Relaxed structures: I41md NbAs(103) on R-3m Ba3As2O8(01-12)

5 cells of NbAs(103) on 3 of Ba3As2O8(01-12), with [33-1] along [20-2-1]; the film is strained by +3.6% and −3.7% in the plane and +0.4% along its normal. The learned potential PET-MAD placed the film on the substrate, for up to three pairs of terminations. DFT then relaxed up to 6 Å on each side of the interface, with the rest of the substrate held and the rest of the film rigid, and the same atoms of each slab alone.

The interface (74 As, 36 Ba, 50 Nb and 96 O atoms), relaxed in r2SCAN+rVV10:
256
Lattice="5.7519 7.8091 0 -11.5038 7.8091 0 0 0 44.8" pbc="T T F"
O -5.755 6.041 6.91
O -0.003 6.041 6.91
O -5.755 13.851 6.91
Ba -2.878 5.348 7.428
Ba 2.874 5.348 7.428
Ba -2.878 13.157 7.428
O -0.009 1.013 7.691
O -5.761 8.822 7.691
O -0.009 8.822 7.691
As -5.756 7.21 8.128
As -0.004 7.21 8.128
As -5.756 15.02 8.128
O -4.305 3.78 8.992
O -1.448 3.78 8.993
O 1.447 3.78 8.992
O -7.2 11.589 8.993
O -4.305 11.589 8.992
O -1.448 11.589 8.993
O -10.097 6.942 9.105
O -7.161 6.939 9.109
O -4.345 6.942 9.105
O -1.409 6.939 9.109
O 1.406 6.942 9.105
O 4.342 6.939 9.109
Ba -8.626 9.29 9.15
Ba -2.874 9.29 9.15
Ba 2.878 9.29 9.15
As 0 3.589 9.861
As -5.752 11.398 9.861
As 0 11.398 9.861
O 0.002 2.083 10.636
O -5.75 9.892 10.636
O 0.002 9.892 10.636
Ba -2.875 5.319 10.976
Ba 2.877 5.319 10.976
Ba -2.875 13.129 10.976
O -5.754 4.791 11.079
O -0.002 4.791 11.079
O -5.754 12.6 11.079
O -8.628 8.066 11.525
O -2.876 8.066 11.525
O 2.876 8.066 11.525
Ba -5.751 7.519 11.657
Ba 0.001 7.519 11.657
Ba -5.751 15.328 11.657
O -2.875 2.972 12.015
O -8.627 10.781 12.015
O -2.875 10.781 12.015
As -8.628 9.261 12.737
As -2.876 9.261 12.737
As 2.876 9.261 12.737
O -7.24 5.877 13.442
O -4.264 5.877 13.442
O -1.488 5.877 13.442
O 1.488 5.877 13.442
O 4.264 5.877 13.442
O -4.264 13.686 13.442
Ba 0 3.573 13.575
Ba -5.752 11.382 13.575
Ba 0 11.382 13.575
O -1.488 1.268 13.709
O -10.016 9.078 13.709
O -7.24 9.078 13.709
O -4.264 9.078 13.709
O -1.488 9.078 13.709
O 1.488 9.078 13.709
As -2.876 5.693 14.414
As 2.876 5.693 14.414
As -2.876 13.502 14.414
O -2.876 4.159 15.134
O 2.876 4.159 15.134
O -2.876 11.969 15.134
Ba -5.752 7.438 15.428
Ba 0 7.438 15.428
Ba -5.752 15.247 15.428
O -8.628 6.899 15.618
O -2.876 6.899 15.618
O 2.876 6.899 15.618
O 0 2.364 16.041
O -5.752 10.173 16.041
O 0 10.173 16.041
Ba -8.628 9.634 16.231
Ba -2.876 9.634 16.231
Ba 2.876 9.634 16.231
O -5.752 5.104 16.525
O 0 5.104 16.525
O -5.752 12.913 16.525
As 0 3.571 17.245
As -5.752 11.38 17.245
As 0 11.38 17.245
O -10.116 7.995 17.95
O -7.14 7.995 17.95
O -4.364 7.995 17.95
O -1.388 7.995 17.95
O 1.388 7.995 17.95
O 4.364 7.995 17.95
Ba -2.876 5.691 18.084
Ba 2.876 5.691 18.084
Ba -2.876 13.5 18.084
O -4.364 3.387 18.217
O -1.388 3.387 18.217
O 1.388 3.387 18.217
O -7.14 11.196 18.217
O -4.364 11.196 18.217
O -1.388 11.196 18.217
As 0 0.002 18.922
As -5.752 7.811 18.922
As 0 7.811 18.922
O -5.763 6.275 19.607
O -0.007 6.272 19.591
O -5.747 14.082 19.604
Ba -8.672 9.544 19.944
Ba -2.868 9.529 19.948
Ba 2.914 9.54 19.941
O -0.007 1.19 20.132
O -5.761 8.991 20.158
O 0.016 8.978 20.174
O 2.897 4.415 20.543
O -2.86 12.223 20.532
O -2.934 4.417 20.575
Ba -5.754 11.756 20.641
Ba -5.749 3.965 20.693
Ba -0.017 3.966 20.693
O -8.642 7.13 20.802
O 2.943 7.128 20.848
O -2.968 7.125 20.86
As -2.913 5.677 21.735
As 2.899 5.67 21.699
As -2.896 13.496 21.669
O 1.477 2.375 22.447
O -1.523 2.418 22.466
Ba 5.699 7.754 22.538
O -4.33 13.28 22.537
O -7.231 5.543 22.584
O -4.334 5.479 22.643
O -1.452 5.542 22.58
O 1.459 5.551 22.576
Ba -5.717 7.767 22.578
O -4.263 10.127 22.602
O -1.487 10.17 22.604
O -7.192 13.245 22.602
Ba 0.017 7.816 22.659
O -7.297 10.065 22.987
O 1.495 10.203 23.142
As -8.845 9.617 23.531
As -2.868 9.669 23.474
As -2.694 1.91 23.59
O -8.983 7.971 23.66
O -2.828 8.026 23.654
O 3.13 8.062 23.68
Ba 0.055 4.111 24.239
Ba -5.668 11.805 24.166
Ba -6.003 4.089 24.305
O -2.865 10.598 24.944
O -2.134 2.707 25.05
O -9.274 10.46 24.997
As 0.077 0.475 26.414
As -4.55 8.233 26.408
As -1.018 8.3 26.449
As 2.301 8.145 26.511
As -7.845 8.201 26.527
Nb -1.72 2.257 27.038
Nb -9.511 10.062 27.044
Nb -2.744 10.123 27.049
As -4.594 4.764 27.139
As 2.248 4.879 27.11
As -2.298 12.701 27.114
As -1.198 4.863 27.158
As -5.803 12.603 27.2
Nb -6.131 9.938 27.381
Nb 0.759 9.945 27.365
Nb -2.841 6.752 27.745
Nb -9.747 6.743 27.769
Nb -6.242 6.672 27.835
Nb 4.077 6.746 27.779
Nb 0.58 6.695 27.85
As 0.209 2.599 28.986
As -7.896 10.432 29.125
As -4.332 10.438 29.132
As -0.998 10.429 29.108
As -3.205 2.611 29.154
Nb -4.874 4.478 29.736
Nb -1.408 4.477 29.724
Nb 2 4.49 29.719
As -8.005 7.106 29.728
As -4.519 7.086 29.738
As -1.125 7.084 29.74
As 2.365 7.088 29.74
Nb -6.029 12.287 29.747
Nb -2.572 12.324 29.717
As -5.685 14.888 29.722
Nb -1.557 1.144 30.406
Nb -9.657 8.964 30.4
Nb -6.173 8.968 30.386
Nb -2.73 8.954 30.428
Nb 0.709 8.96 30.393
As -6.579 4.885 31.678
As -3.128 4.885 31.678
As 0.323 4.885 31.678
As -7.73 12.694 31.678
As -4.279 12.694 31.678
As 0.159 1.558 32.336
Nb -8.183 6.762 32.336
Nb -4.732 6.762 32.336
Nb -1.281 6.762 32.336
Nb 2.17 6.762 32.336
As -7.894 9.367 32.336
As -4.443 9.367 32.336
As -0.992 9.367 32.336
As 2.459 9.367 32.336
Nb -5.882 14.571 32.336
Nb -4.91 3.429 33.002
Nb -1.459 3.429 33.002
Nb 1.992 3.429 33.002
Nb -6.06 11.238 33.002
Nb -2.609 11.238 33.002
As -9.886 7.143 34.283
As -6.435 7.143 34.283
As -2.984 7.143 34.283
As 0.467 7.143 34.283
As 3.918 7.143 34.283
As -3.147 3.879 34.889
As 0.304 3.879 34.889
As -7.749 11.688 34.889
As -4.298 11.688 34.889
As -0.847 11.688 34.889
Nb -0.015 1.226 34.957
Nb -8.068 9.035 34.957
Nb -4.617 9.035 34.957
Nb -1.166 9.035 34.957
Nb 2.286 9.035 34.957
Nb -8.205 5.763 35.744
Nb -4.753 5.763 35.744
Nb -1.302 5.763 35.744
Nb 2.149 5.763 35.744
Nb -5.904 13.572 35.744
As -1.725 1.749 36.92
As -9.777 9.558 36.92
As -6.326 9.558 36.92
As -2.875 9.558 36.92
As 0.576 9.558 36.92
Nb -3.405 3.546 37.34
Nb 0.046 3.547 37.34
Nb -8.006 11.356 37.34
Nb -4.555 11.356 37.34
Nb -1.104 11.356 37.34
Nb -0.043 0.032 37.641
Nb -8.096 7.841 37.641
Nb -4.645 7.841 37.641
Nb -1.194 7.841 37.641
Nb 2.257 7.841 37.641
As -6.383 5.928 37.937
As -2.932 5.928 37.937
As 0.519 5.928 37.937
As 3.97 5.928 37.937
As -4.082 13.738 37.937

The strained slab of I41md NbAs(103) alone (50 As and 50 Nb atoms), relaxed in r2SCAN+rVV10:
100
Lattice="5.7519 7.8091 0 -11.5038 7.8091 0 0 0 25.6" pbc="T T F"
As 0.091 0.575 7.053
As -7.962 8.384 7.053
As -4.511 8.384 7.053
As -1.06 8.384 7.053
As 2.392 8.384 7.053
As -4.642 4.865 7.633
As -1.19 4.865 7.633
As 2.26 4.865 7.633
As -5.792 12.675 7.633
As -2.341 12.675 7.633
Nb -1.577 2.292 7.892
Nb -9.63 10.102 7.892
Nb -6.178 10.102 7.892
Nb -2.727 10.102 7.892
Nb 0.724 10.102 7.892
Nb -9.749 6.762 8.32
Nb -6.298 6.762 8.32
Nb -2.847 6.762 8.32
Nb 0.604 6.763 8.32
Nb 4.055 6.762 8.32
As -3.265 2.732 9.738
As 0.186 2.732 9.738
As -7.867 10.542 9.738
As -4.415 10.542 9.738
As -0.964 10.542 9.738
Nb -4.896 4.606 10.28
Nb -1.445 4.606 10.28
Nb 2.006 4.606 10.28
As -8.005 7.185 10.264
As -4.554 7.185 10.264
As -1.103 7.185 10.264
As 2.349 7.185 10.264
Nb -6.046 12.415 10.28
Nb -2.595 12.415 10.28
As -5.704 14.994 10.264
Nb -1.594 1.24 10.963
Nb -9.647 9.05 10.963
Nb -6.196 9.05 10.963
Nb -2.745 9.05 10.963
Nb 0.706 9.05 10.963
As -6.593 4.993 12.231
As -3.142 4.993 12.231
As 0.309 4.993 12.231
As -7.744 12.803 12.231
As -4.293 12.803 12.231
As 0.145 1.667 12.889
Nb -8.197 6.871 12.889
Nb -4.746 6.871 12.889
Nb -1.295 6.871 12.889
Nb 2.156 6.871 12.889
As -7.908 9.476 12.889
As -4.457 9.476 12.889
As -1.006 9.476 12.889
As 2.446 9.476 12.889
Nb -5.896 14.68 12.889
Nb -4.924 3.537 13.555
Nb -1.473 3.537 13.555
Nb 1.978 3.537 13.555
Nb -6.074 11.347 13.555
Nb -2.623 11.347 13.555
As -9.9 7.252 14.835
As -6.449 7.252 14.835
As -2.998 7.252 14.835
As 0.453 7.252 14.835
As 3.904 7.252 14.835
As -3.161 3.988 15.442
As 0.29 3.988 15.442
As -7.763 11.797 15.442
As -4.312 11.797 15.442
As -0.861 11.797 15.442
Nb -0.029 1.335 15.51
Nb -8.082 9.144 15.51
Nb -4.631 9.144 15.51
Nb -1.18 9.144 15.51
Nb 2.272 9.144 15.51
Nb -8.219 5.872 16.297
Nb -4.768 5.872 16.297
Nb -1.316 5.872 16.297
Nb 2.135 5.872 16.297
Nb -5.918 13.681 16.297
As -1.738 1.858 17.473
As -9.791 9.667 17.473
As -6.34 9.667 17.473
As -2.889 9.667 17.473
As 0.562 9.667 17.473
Nb -3.419 3.655 17.893
Nb 0.032 3.655 17.893
Nb -8.02 11.464 17.893
Nb -4.569 11.464 17.893
Nb -1.118 11.464 17.893
Nb -0.057 0.14 18.194
Nb -8.11 7.949 18.194
Nb -4.659 7.949 18.194
Nb -1.208 7.95 18.194
Nb 2.243 7.949 18.194
As -6.397 6.037 18.49
As -2.946 6.037 18.49
As 0.505 6.037 18.49
As 3.956 6.037 18.49
As -4.096 13.847 18.49
